Relaxed structures: In0.375Al0.125Ga0.5As/In0.5625Al0.375Ga0.0625As on InP(110)

Each layer is strained to the substrate's lattice, and an alloy is one quasirandom cell.

Bulk In0.375Al0.125Ga0.5As, strained in its (110) plane (2 Al, 16 As, 8 Ga and 6 In atoms), relaxed in r2SCAN+rVV10:
32
Lattice="8.3226 0 0 0 11.77 0 0 0 8.1617" pbc="T T T"
As 6.13 4.36 1.022
As 2.187 4.536 1.021
Ga 4.2 5.919 1.019
In 8.281 5.92 1.022
As 2.079 10.131 1.02
As 6.242 10.087 1.021
In 4.19 11.704 1.02
In 8.291 11.711 1.018
As 8.226 1.572 3.059
In 2.117 2.982 3.1
Al 6.206 2.977 3.093
As 4.175 7.341 3.061
Al 2.113 8.772 3.091
Ga 6.21 8.761 3.094
As 4.259 1.451 3.168
As 8.311 7.448 3.164
As 6.236 4.472 5.096
As 2.074 4.647 5.101
Ga 4.191 5.93 5.101
Ga 8.283 5.945 5.103
As 2.191 10.245 5.097
As 6.144 10.199 5.101
Ga 4.202 11.71 5.105
In 8.298 11.715 5.103
As 4.255 1.454 7.039
As 8.312 7.445 7.044
As 8.224 1.574 7.142
In 2.114 2.985 7.103
Ga 6.202 2.989 7.105
As 4.179 7.339 7.14
Ga 2.118 8.774 7.106
Ga 6.212 8.764 7.108

Bulk In0.5625Al0.375Ga0.0625As, strained in its (110) plane (6 Al, 16 As, 1 Ga and 9 In atoms), relaxed in r2SCAN+rVV10:
32
Lattice="8.3226 0 0 0 11.77 0 0 0 8.3442" pbc="T T T"
As 1.969 4.391 0.944
As 6.348 4.53 1.044
Al 0.048 5.904 1.025
In 4.111 5.913 1.027
As 2.077 10.066 1.043
As 6.238 10.272 1.037
In 0.059 11.745 1.022
In 4.095 11.745 1.019
As 4.157 1.497 3.126
As 0.117 7.239 3.13
As 0.015 1.381 3.236
In 2.047 2.998 3.161
In 6.284 3.003 3.167
As 4.056 7.352 3.24
Al 2.05 8.767 3.162
In 6.281 8.771 3.171
As 6.242 4.643 5.218
Al 0.045 5.911 5.233
Al 4.115 5.917 5.234
As 1.966 10.181 5.217
As 6.345 10.389 5.23
Al 0.054 11.744 5.231
In 4.099 11.746 5.235
As 2.079 4.505 5.309
As 0.108 1.471 7.19
As 4.065 7.381 7.191
As 4.053 1.587 7.299
Ga 2.045 2.993 7.262
In 6.277 3 7.265
As 0.102 7.267 7.301
Al 2.047 8.773 7.271
In 6.279 8.776 7.268

A superlattice of the two layers (16 Al, 64 As, 18 Ga and 30 In atoms), relaxed in r2SCAN:
128
Lattice="8.3226 0 0 0 11.77 0 0 0 33.0119" pbc="T T T"
As 2.17 4.421 0.901
In 0.005 5.9 1.034
Ga 4.14 5.901 1.012
As 2.071 10.109 1.008
In 4.133 11.744 1.05
In 0.017 11.754 0.974
As 6.134 4.443 1.14
As 6.24 10.206 1.117
As 8.222 1.592 3.035
As 4.148 7.348 3.046
In 2.114 2.986 3.072
Al 6.202 2.998 3.138
Al 2.105 8.791 3.098
Ga 6.196 8.779 3.107
As 4.255 1.472 3.201
As 8.312 7.466 3.154
As 6.233 4.491 5.125
As 2.069 4.662 5.07
Ga 4.183 5.946 5.094
Ga 8.281 5.966 5.104
As 6.138 10.199 5.121
As 2.185 10.259 5.103
Ga 4.198 11.719 5.124
In 8.29 11.723 5.078
As 4.252 1.467 7.054
As 8.22 1.581 7.125
In 2.108 2.998 7.081
Ga 6.201 3.002 7.118
As 4.175 7.351 7.133
As 8.313 7.45 7.06
Ga 2.114 8.786 7.112
Ga 6.214 8.77 7.121
As 6.131 4.375 9.19
As 2.189 4.537 9.176
Ga 4.196 5.927 9.168
In 8.287 5.929 9.21
As 2.077 10.142 9.19
As 6.245 10.1 9.184
In 4.189 11.713 9.193
In 8.293 11.728 9.176
As 8.229 1.589 11.222
Al 6.209 2.989 11.249
As 4.174 7.351 11.2
Ga 6.213 8.769 11.247
As 4.264 1.458 11.339
In 2.123 2.992 11.268
Al 2.114 8.787 11.263
As 8.317 7.458 11.362
As 6.245 4.483 13.24
Ga 4.196 5.942 13.235
As 6.158 10.208 13.244
As 2.082 4.654 13.277
Ga 8.292 5.953 13.311
As 2.184 10.264 13.268
Ga 4.209 11.728 13.288
In 8.3 11.726 13.261
As 4.264 1.5 15.213
Ga 6.25 3.002 15.243
As 4.171 7.417 15.207
Ga 6.241 8.771 15.242
As 8.236 1.546 15.328
In 2.095 2.989 15.28
As 8.318 7.382 15.324
Ga 2.088 8.779 15.266
As 6.339 4.451 17.247
Al 8.32 5.928 17.346
As 6.239 10.141 17.259
In 4.155 11.701 17.313
As 1.978 4.505 17.394
In 4.163 5.933 17.378
As 2.081 10.086 17.375
In 0.002 11.699 17.387
As 4.157 1.479 19.409
In 6.284 2.99 19.438
In 2.044 2.987 19.513
As 0.095 7.228 19.464
Al 2.041 8.754 19.479
In 6.277 8.763 19.482
As 0.008 1.363 19.58
As 4.061 7.355 19.593
As 6.239 4.621 21.509
As 1.959 10.167 21.537
As 6.34 10.389 21.537
In 4.091 11.739 21.532
Al 0.039 5.893 21.553
Al 4.115 5.902 21.569
Al 0.05 11.737 21.573
As 2.078 4.491 21.655
As 0.109 1.463 23.527
As 4.065 7.363 23.529
As 4.051 1.572 23.605
Ga 2.047 2.985 23.602
In 6.273 2.987 23.573
As 0.097 7.258 23.609
Al 2.048 8.757 23.589
In 6.274 8.767 23.576
As 1.969 4.389 25.618
As 6.349 4.514 25.705
Al 0.043 5.895 25.671
In 4.116 5.904 25.72
As 2.08 10.052 25.704
As 6.238 10.254 25.702
In 0.057 11.728 25.691
In 4.098 11.731 25.672
As 4.161 1.49 27.776
In 2.05 2.985 27.822
In 6.29 2.991 27.84
As 0.118 7.23 27.762
Al 2.054 8.755 27.822
In 6.286 8.765 27.848
As 0.019 1.363 27.902
As 4.062 7.346 27.94
As 6.246 4.632 29.899
Al 0.049 5.901 29.851
Al 4.121 5.907 29.937
As 1.98 10.165 29.876
As 6.345 10.383 29.917
Al 0.062 11.738 29.903
In 4.103 11.73 29.875
As 2.085 4.496 29.959
As 0.114 1.501 31.837
As 0.095 7.328 31.84
Ga 2.09 2.995 31.915
Al 2.078 8.763 31.935
As 4.063 1.539 31.955
In 6.252 2.992 31.955
As 4.07 7.292 31.97
In 6.243 8.765 31.957
